Relaxed structures from a DFT study of Ga on Ge's site at the 90° Shockley partial in Ge (Fd-3m)

They can include metastable forms and reference structures, such as a clean host or a free molecule. Learned potentials proposed many of the starting structures, and made any amorphous part.

The defect in the dipole's cell (GaGe575, charge -1), relaxed in r2SCAN:
576
Lattice="19.6782 -19.7375 0.0104 21.9969 19.7375 -0.0297 0 0 16.0607" pbc="T T T"
Ge 20.502 -16.857 0.014
Ge 22.783 -16.019 0.013
Ge 15.732 -13.571 0.012
Ge 22.694 -13.561 0.009
Ge 18.05 -12.74 0.013
Ge 24.972 -12.695 0.006
Ge 11.008 -10.302 0.016
Ge 18.021 -10.272 0.009
Ge 24.946 -10.253 0.003
Ge 20.343 -9.45 0.007
Ge 20.376 -6.987 0.008
Ge 27.268 -6.998 -0.005
Ge 15.732 -6.16 0.002
Ge 22.701 -6.163 0.004
Ge 29.57 -6.195 0.018
Ge 8.612 -6.145 0.009
Ge 29.631 -3.757 0.027
Ge 36.31 -3.782 -0.014
Ge 15.835 -3.69 0.002
Ge 22.81 -3.701 0.005
Ge 3.827 -2.877 0.02
Ge 18.208 -2.88 0.002
Ge 25.143 -2.877 -0.004
Ge 18.524 -0.427 0.009
Ge 1.128 0.414 0.03
Ge 20.858 0.417 -0.01
Ge 35.516 2.803 0.003
Ge 7.673 2.918 -0.005
Ge 21.155 2.87 0.002
Ge 14.358 3.02 0.016
Ge 30.633 3.576 0.028
Ge 23.503 3.7 0.001
Ge 37.816 3.699 -0.005
Ge 16.662 3.766 0.003
Ge 30.65 6.079 0.012
Ge 16.721 6.202 0.006
Ge 23.611 6.162 -0.001
Ge 32.998 6.929 -0.01
Ge 19.027 7.008 -0.002
Ge 25.954 6.972 0.001
Ge 25.982 9.442 -0.003
Ge 12.159 9.461 -0.014
Ge 19.046 9.456 0.001
Ge 14.458 10.26 0.022
Ge 21.35 10.283 -0.007
Ge 28.316 10.26 0.009
Ge 21.312 12.741 -0.01
Ge 28.289 12.738 -0.005
Ge 16.714 13.52 -0.016
Ge 23.617 13.565 -0.012
Ge 23.521 16.026 -0.014
Ge 18.887 16.838 -0.018
Ge 31.914 -2.944 0.129
Ge 3.494 -0.413 0.081
Ge 7.951 0.45 0.071
Ge 14.429 12.693 0.057
Ge 13.925 0.642 0.275
Ga 32.47 -0.627 0.69
Ge 11.606 0.65 1.304
Ge 34.759 -0.605 1.752
Ge 11.044 3.002 1.841
Ge 12.198 -6.084 1.942
Ge 12.234 -3.578 1.874
Ge 24.344 0.403 1.939
Ge 8.716 7.069 1.937
Ge 17.043 -16.858 2.02
Ge 19.336 -16.017 2.023
Ge 19.234 -13.559 2.017
Ge 26.125 -13.526 1.998
Ge 14.5 -12.801 2.017
Ge 21.536 -12.732 2.014
Ge 14.501 -10.303 2.01
Ge 21.503 -10.274 2.011
Ge 28.378 -10.246 1.982
Ge 16.839 -9.466 2.019
Ge 30.691 -9.49 2.002
Ge 9.839 -9.439 2.025
Ge 23.806 -9.438 2.012
Ge 30.687 -7.071 2.008
Ge 16.876 -6.985 2.021
Ge 23.837 -6.986 2.011
Ge 9.844 -6.929 2.012
Ge 19.221 -6.171 2.017
Ge 26.146 -6.166 2.002
Ge 5.032 -3.688 2.033
Ge 19.33 -3.703 2.021
Ge 26.246 -3.712 2.006
Ge 35.219 -2.992 2.015
Ge 21.679 -2.875 2.009
Ge 28.557 -2.903 2.034
Ge 7.355 -2.826 2.043
Ge 14.679 -2.817 1.987
Ge 21.971 -0.42 1.991
Ge 28.82 -0.437 1.976
Ge 17.493 0.423 2.038
Ge 39.365 0.415 1.983
Ge 4.264 2.886 2.014
Ge 17.72 2.881 2.015
Ge 24.663 2.857 1.995
Ge 34.157 3.515 2
Ge 27.059 3.64 1.988
Ge 20.042 3.705 2.011
Ge 6.508 3.769 1.98
Ge 13.273 3.9 1.997
Ge 34.157 6.039 1.993
Ge 27.131 6.123 1.996
Ge 20.146 6.163 2.006
Ge 13.299 6.305 2.01
Ge 29.494 6.918 2.036
Ge 15.609 7.037 2.014
Ge 22.467 6.994 2.004
Ge 29.507 9.423 2.013
Ge 15.611 9.464 2.024
Ge 22.499 9.457 2.003
Ge 17.903 10.285 2.007
Ge 24.821 10.28 2.001
Ge 17.86 12.729 2.004
Ge 24.793 12.747 1.999
Ge 20.149 13.559 1.999
Ge 27.114 13.581 2.002
Ge 20.046 16.01 1.99
Ge 22.326 16.848 1.991
Ge 22.015 19.311 2
Ge 32.971 -6.264 2.102
Ge 32.95 -3.84 2.133
Ge 15.179 -0.385 2.085
Ge 4.67 0.435 2.087
Ge 31.692 2.747 2.118
Ge 7.084 -0.355 2.196
Ge 31.12 0.334 2.427
Ge 11.742 -0.357 3.607
Ge 35.781 0.342 3.818
Ge 11.131 -2.765 3.909
Ge 38.184 -0.436 3.944
Ge 27.655 0.377 3.944
Ge 9.887 3.856 3.861
Ge 9.873 6.279 3.921
Ge 20.512 -16.851 4.03
Ge 22.79 -16.01 4.031
Ge 15.726 -13.587 4.019
Ge 22.691 -13.559 4.023
Ge 18.046 -12.752 4.022
Ge 24.978 -12.727 4.016
Ge 11.006 -10.307 4.027
Ge 18.021 -10.285 4.021
Ge 24.941 -10.283 4.015
Ge 20.343 -9.461 4.019
Ge 27.233 -9.462 3.997
Ge 13.334 -9.431 4.008
Ge 20.377 -6.999 4.019
Ge 27.237 -7.035 4.008
Ge 13.351 -6.925 3.985
Ge 29.546 -6.299 4.01
Ge 22.697 -6.167 4.017
Ge 8.682 -6.056 4.03
Ge 15.714 -6.132 4.026
Ge 29.574 -3.892 4.022
Ge 36.329 -3.774 4.036
Ge 22.803 -3.71 4.014
Ge 15.79 -3.649 4.034
Ge 8.67 -3.534 4.023
Ge 3.798 -2.887 4.03
Ge 18.185 -2.864 4.029
Ge 25.125 -2.886 4.008
Ge 3.476 -0.422 4.036
Ge 25.344 -0.428 3.993
Ge 1.149 0.423 4.01
Ge 20.874 0.415 4.034
Ge 28.165 2.809 4.038
Ge 35.488 2.813 3.976
Ge 14.294 2.909 3.981
Ge 21.167 2.87 4.014
Ge 7.622 3.017 4.014
Ge 16.607 3.712 4.018
Ge 23.517 3.697 4.002
Ge 37.806 3.682 3.988
Ge 16.699 6.165 4.019
Ge 23.623 6.165 4.006
Ge 32.997 6.921 4.009
Ge 19.009 6.985 4.012
Ge 25.969 6.979 4
Ge 12.161 7.074 4.014
Ge 19.035 9.437 4.01
Ge 12.154 9.493 4.021
Ge 26.001 9.459 4.003
Ge 14.467 10.248 4.041
Ge 21.339 10.272 4.011
Ge 28.341 10.295 4.012
Ge 21.303 12.729 4.007
Ge 28.337 12.792 4.004
Ge 16.718 13.524 4.026
Ge 23.606 13.554 4.004
Ge 23.501 16.012 3.998
Ge 18.896 16.847 3.999
Ge 18.502 -0.411 4.086
Ge 14.036 0.446 4.063
Ge 30.607 3.581 4.145
Ge 30.641 6.083 4.085
Ge 14.447 12.669 4.071
Ge 31.803 -2.99 4.168
Ge 8.052 0.628 4.299
Ge 31.221 -0.64 4.723
Ge 10.361 0.641 5.341
Ge 28.91 -0.643 5.758
Ge 34.898 -0.45 5.942
Ge 39.359 0.408 5.945
Ge 10.923 2.983 5.87
Ge 17.017 -16.866 6.032
Ge 19.319 -16.03 6.036
Ge 19.223 -13.569 6.034
Ge 26.124 -13.509 6.038
Ge 14.551 -12.745 6.026
Ge 21.527 -12.743 6.032
Ge 14.526 -10.266 6.013
Ge 21.492 -10.286 6.03
Ge 28.386 -10.256 6
Ge 23.796 -9.458 6.022
Ge 30.686 -9.457 6.036
Ge 9.837 -9.445 6.036
Ge 16.859 -9.449 6.025
Ge 16.891 -6.979 6.022
Ge 23.817 -7.01 6.025
Ge 30.68 -7.036 6.042
Ge 9.843 -6.939 6.034
Ge 19.233 -6.168 6.025
Ge 26.122 -6.204 6.017
Ge 12.192 -6.092 6.009
Ge 26.183 -3.768 6.021
Ge 5.015 -3.709 6.027
Ge 19.342 -3.706 6.024
Ge 12.221 -3.588 5.984
Ge 28.485 -3.022 6.006
Ge 21.69 -2.875 6.023
Ge 35.171 -2.921 6.024
Ge 7.317 -2.822 6.019
Ge 21.981 -0.422 6.037
Ge 24.312 0.422 6.018
Ge 4.271 2.9 6.027
Ge 17.706 2.872 6.028
Ge 24.634 2.875 6.023
Ge 13.233 3.744 5.998
Ge 20.038 3.697 6.019
Ge 27.007 3.685 6.02
Ge 34.316 3.658 6.021
Ge 6.521 3.794 6.042
Ge 34.229 6.136 6.012
Ge 13.268 6.189 6.006
Ge 20.143 6.159 6.019
Ge 27.11 6.156 6.022
Ge 8.733 7.049 5.956
Ge 15.575 6.99 6.028
Ge 22.468 6.984 6.015
Ge 15.594 9.43 6.044
Ge 22.498 9.447 6.015
Ge 29.495 9.455 6.031
Ge 17.896 10.247 6.021
Ge 24.821 10.266 6.013
Ge 17.868 12.689 6.016
Ge 24.788 12.733 6.009
Ge 20.147 13.556 6.014
Ge 27.106 13.563 6.01
Ge 20.056 16.014 6.008
Ge 22.338 16.851 6.009
Ge 22.043 19.32 5.985
Ge 32.979 -6.261 6.084
Ge 32.95 -3.838 6.131
Ge 14.633 -2.815 6.067
Ge 6.805 -0.384 6.128
Ge 4.502 0.432 6.067
Ge 17.322 0.428 6.096
Ge 31.99 2.797 6.132
Ge 29.463 6.968 6.053
Ge 14.895 -0.347 6.203
Ge 32.614 0.382 6.43
Ge 10.23 -0.389 7.619
Ge 10.852 -2.802 7.915
Ge 27.938 0.342 7.854
Ge 36.037 0.375 7.923
Ge 9.89 3.843 7.911
Ge 20.505 -16.856 8.045
Ge 22.786 -16.017 8.043
Ge 15.734 -13.568 8.042
Ge 22.696 -13.559 8.039
Ge 18.052 -12.739 8.043
Ge 24.974 -12.692 8.037
Ge 11.007 -10.3 8.046
Ge 18.021 -10.271 8.039
Ge 24.949 -10.249 8.033
Ge 13.344 -9.457 8.024
Ge 20.343 -9.451 8.038
Ge 27.251 -9.43 8.008
Ge 13.377 -6.968 8
Ge 20.375 -6.988 8.038
Ge 27.271 -6.99 8.025
Ge 15.731 -6.161 8.032
Ge 22.7 -6.163 8.034
Ge 29.579 -6.188 8.046
Ge 8.612 -6.144 8.039
Ge 36.32 -3.794 8.01
Ge 8.528 -3.667 8.027
Ge 15.834 -3.691 8.033
Ge 22.806 -3.701 8.036
Ge 18.207 -2.88 8.033
Ge 25.137 -2.877 8.026
Ge 18.52 -0.427 8.041
Ge 25.515 -0.431 7.961
Ge 38.344 -0.435 7.985
Ge 20.854 0.417 8.023
Ge 28.207 2.811 7.985
Ge 35.523 2.815 8.033
Ge 7.674 2.919 8.025
Ge 21.152 2.87 8.033
Ge 14.359 3.019 8.046
Ge 23.499 3.702 8.031
Ge 37.825 3.703 8.025
Ge 16.662 3.764 8.033
Ge 30.648 6.087 8.042
Ge 16.722 6.199 8.035
Ge 23.609 6.164 8.029
Ge 9.866 6.265 7.965
Ge 32.998 6.931 8.018
Ge 12.165 7.039 8.008
Ge 19.028 7.006 8.029
Ge 25.951 6.975 8.031
Ge 25.981 9.445 8.028
Ge 12.16 9.46 8.015
Ge 19.047 9.454 8.032
Ge 21.351 10.282 8.023
Ge 28.314 10.265 8.039
Ge 21.314 12.74 8.021
Ge 28.288 12.742 8.025
Ge 16.72 13.509 8.014
Ge 23.619 13.565 8.019
Ge 23.523 16.025 8.017
Ge 18.894 16.834 8.014
Ge 29.613 -3.742 8.054
Ge 3.829 -2.876 8.051
Ge 3.499 -0.412 8.112
Ge 1.135 0.415 8.062
Ge 7.952 0.45 8.101
Ge 30.622 3.583 8.064
Ge 14.459 10.258 8.051
Ge 14.432 12.691 8.084
Ge 31.926 -2.984 8.179
Ge 13.925 0.641 8.305
Ge 32.488 -0.64 8.71
Ge 11.605 0.65 9.334
Ge 34.796 -0.63 9.759
Ge 12.234 -3.578 9.905
Ge 11.044 3.002 9.871
Ge 19.234 -13.558 10.048
Ge 26.125 -13.525 10.029
Ge 14.503 -12.799 10.048
Ge 21.537 -12.731 10.045
Ge 14.501 -10.301 10.04
Ge 21.504 -10.274 10.042
Ge 28.378 -10.246 10.012
Ge 16.84 -9.465 10.05
Ge 30.692 -9.491 10.031
Ge 23.807 -9.438 10.042
Ge 30.684 -7.072 10.039
Ge 23.836 -6.986 10.041
Ge 9.844 -6.928 10.042
Ge 19.22 -6.171 10.048
Ge 26.146 -6.167 10.034
Ge 12.198 -6.083 9.973
Ge 26.239 -3.713 10.036
Ge 35.222 -3.02 10.041
Ge 21.677 -2.875 10.041
Ge 14.679 -2.817 10.018
Ge 21.967 -0.42 10.023
Ge 28.806 -0.448 9.988
Ge 24.339 0.406 9.972
Ge 39.371 0.417 10.016
Ge 4.266 2.887 10.044
Ge 17.719 2.88 10.046
Ge 24.659 2.86 10.025
Ge 34.171 3.524 10.031
Ge 27.054 3.644 10.02
Ge 20.041 3.705 10.042
Ge 6.51 3.77 10.01
Ge 13.273 3.899 10.027
Ge 34.158 6.047 10.023
Ge 27.128 6.127 10.026
Ge 20.146 6.163 10.038
Ge 13.3 6.304 10.04
Ge 15.61 7.034 10.043
Ge 22.466 6.995 10.036
Ge 8.717 7.07 9.967
Ge 29.506 9.428 10.042
Ge 22.498 9.457 10.035
Ge 17.904 10.282 10.038
Ge 24.82 10.281 10.033
Ge 17.863 12.727 10.038
Ge 24.794 12.748 10.031
Ge 20.151 13.556 10.03
Ge 27.115 13.582 10.033
Ge 20.049 16.007 10.023
Ge 22.329 16.847 10.022
Ge 22.02 19.31 10.03
Ge 17.046 -16.856 10.052
Ge 19.339 -16.016 10.053
Ge 9.839 -9.438 10.055
Ge 16.875 -6.985 10.052
Ge 32.972 -6.278 10.13
Ge 5.034 -3.687 10.064
Ge 19.328 -3.703 10.052
Ge 28.552 -2.91 10.072
Ge 7.356 -2.826 10.073
Ge 15.178 -0.385 10.116
Ge 4.674 0.436 10.118
Ge 17.492 0.423 10.071
Ge 31.707 2.759 10.139
Ge 29.49 6.925 10.065
Ge 15.612 9.461 10.053
Ge 32.954 -3.854 10.192
Ge 7.087 -0.355 10.227
Ge 31.1 0.348 10.443
Ge 11.741 -0.357 11.638
Ge 11.131 -2.765 11.94
Ge 35.762 0.344 11.869
Ge 9.888 3.855 11.892
Ge 24.978 -12.727 12.047
Ge 24.94 -10.283 12.045
Ge 20.343 -9.461 12.049
Ge 27.233 -9.463 12.028
Ge 13.334 -9.431 12.039
Ge 20.378 -6.998 12.049
Ge 27.237 -7.036 12.04
Ge 13.351 -6.925 12.016
Ge 29.547 -6.302 12.044
Ge 22.698 -6.166 12.047
Ge 22.805 -3.708 12.044
Ge 25.128 -2.884 12.04
Ge 25.355 -0.426 12.017
Ge 38.177 -0.437 11.964
Ge 1.152 0.424 12.039
Ge 27.671 0.378 11.975
Ge 35.485 2.816 12.013
Ge 14.294 2.909 12.012
Ge 21.167 2.871 12.046
Ge 7.622 3.017 12.045
Ge 16.607 3.712 12.049
Ge 23.516 3.698 12.035
Ge 37.806 3.681 12.018
Ge 23.623 6.166 12.037
Ge 9.873 6.278 11.951
Ge 32.998 6.921 12.042
Ge 19.008 6.985 12.043
Ge 25.968 6.979 12.032
Ge 12.161 7.073 12.044
Ge 19.035 9.437 12.042
Ge 26.002 9.459 12.034
Ge 21.339 10.271 12.042
Ge 28.341 10.295 12.043
Ge 21.303 12.729 12.039
Ge 28.337 12.792 12.035
Ge 23.606 13.554 12.035
Ge 23.501 16.012 12.029
Ge 18.897 16.848 12.029
Ge 20.513 -16.851 12.061
Ge 22.791 -16.01 12.061
Ge 15.726 -13.587 12.051
Ge 22.691 -13.559 12.053
Ge 18.046 -12.752 12.053
Ge 11.006 -10.307 12.057
Ge 18.021 -10.285 12.051
Ge 8.682 -6.057 12.061
Ge 15.714 -6.132 12.057
Ge 29.575 -3.895 12.058
Ge 36.327 -3.767 12.082
Ge 15.789 -3.649 12.065
Ge 8.67 -3.534 12.054
Ge 3.799 -2.887 12.061
Ge 18.184 -2.864 12.061
Ge 3.478 -0.422 12.065
Ge 18.502 -0.411 12.118
Ge 14.035 0.446 12.094
Ge 20.875 0.415 12.067
Ge 28.167 2.813 12.066
Ge 30.641 6.083 12.104
Ge 16.699 6.166 12.05
Ge 12.153 9.492 12.051
Ge 14.468 10.243 12.067
Ge 14.449 12.662 12.102
Ge 16.717 13.527 12.055
Ge 31.806 -3.002 12.216
Ge 30.609 3.583 12.172
Ge 8.052 0.628 12.331
Ge 31.258 -0.64 12.746
Ge 10.361 0.641 13.373
Ge 28.933 -0.648 13.781
Ge 10.923 2.983 13.901
Ge 14.527 -10.265 14.044
Ge 28.385 -10.258 14.031
Ge 26.123 -6.203 14.048
Ge 12.192 -6.092 14.04
Ge 12.221 -3.589 14.015
Ge 28.494 -3.026 14.046
Ge 7.317 -2.823 14.05
Ge 34.866 -0.439 13.986
Ge 24.325 0.421 14.048
Ge 39.353 0.408 13.97
Ge 13.233 3.744 14.028
Ge 34.231 6.135 14.045
Ge 13.267 6.19 14.036
Ge 8.732 7.047 13.986
Ge 22.469 6.983 14.046
Ge 22.498 9.447 14.046
Ge 24.821 10.266 14.044
Ge 17.864 12.695 14.049
Ge 24.788 12.733 14.04
Ge 20.145 13.558 14.044
Ge 27.106 13.561 14.041
Ge 20.054 16.016 14.041
Ge 22.337 16.852 14.037
Ge 22.04 19.32 14.009
Ge 17.014 -16.866 14.063
Ge 19.317 -16.031 14.066
Ge 19.222 -13.57 14.064
Ge 26.123 -13.511 14.069
Ge 14.551 -12.744 14.058
Ge 21.526 -12.743 14.062
Ge 21.492 -10.286 14.06
Ge 23.795 -9.458 14.053
Ge 30.684 -9.46 14.066
Ge 9.838 -9.447 14.067
Ge 16.86 -9.448 14.056
Ge 16.892 -6.978 14.053
Ge 23.818 -7.009 14.055
Ge 30.679 -7.04 14.076
Ge 9.844 -6.94 14.064
Ge 32.98 -6.271 14.111
Ge 19.234 -6.167 14.055
Ge 26.19 -3.766 14.051
Ge 5.014 -3.71 14.058
Ge 19.345 -3.705 14.054
Ge 21.693 -2.874 14.054
Ge 35.153 -2.911 14.062
Ge 14.633 -2.815 14.098
Ge 21.99 -0.422 14.066
Ge 4.501 0.432 14.098
Ge 17.322 0.429 14.127
Ge 31.988 2.787 14.141
Ge 4.27 2.899 14.058
Ge 17.706 2.873 14.059
Ge 24.639 2.874 14.053
Ge 20.039 3.698 14.05
Ge 27.012 3.683 14.053
Ge 34.307 3.659 14.056
Ge 6.52 3.792 14.073
Ge 20.143 6.16 14.05
Ge 27.112 6.153 14.051
Ge 15.575 6.992 14.059
Ge 29.467 6.961 14.083
Ge 15.593 9.432 14.075
Ge 29.497 9.449 14.059
Ge 17.894 10.252 14.051
Ge 32.943 -3.856 14.181
Ge 6.804 -0.384 14.159
Ge 14.895 -0.347 14.234
Ge 32.585 0.388 14.493
Ge 10.23 -0.389 15.651
Ge 10.851 -2.803 15.946
Ge 27.961 0.338 15.888
Ge 9.89 3.843 15.942
Ge 27.246 -9.436 16.038
Ge 13.378 -6.968 16.031
Ge 25.532 -0.433 15.991
Ge 38.337 -0.431 16.008
Ge 36.03 0.361 15.972
Ge 28.217 2.807 16.015
Ge 9.866 6.265 15.996
Ge 12.164 7.04 16.039
Ge 13.344 -9.457 16.054
Ge 8.528 -3.668 16.058
